Relaxed structures from a DFT study of the gas-phase ligand exchange ScCl3 + Zn(C2H5)2 → Sc(C2H5)Cl2 + Zn(C2H5)Cl

They can include metastable forms and fragments. Learned potentials proposed many of the starting structures.

The reactants' complex (4 C, 3 Cl, 10 H, 1 Sc and 1 Zn atoms, singlet), relaxed in ωB97X-D3(BJ):
19
pbc="F F F"
Sc -0.574 1.105 1.908
Cl -0.871 1.626 4.129
Cl -2.398 1.013 0.443
Cl 0.949 2.037 0.399
Zn -0.239 -0.213 -0.458
C -0.002 -1.025 1.502
H 0.044 -2.014 1.02
H -0.881 -1.144 2.182
C 1.283 -0.791 2.31
H 2.165 -0.842 1.657
H 1.353 0.205 2.804
H 1.399 -1.51 3.135
C -0.126 -0.485 -2.39
H -0.8 -1.311 -2.677
H 0.892 -0.824 -2.648
C -0.478 0.787 -3.174
H -1.502 1.131 -2.953
H -0.415 0.633 -4.266
H 0.199 1.62 -2.923
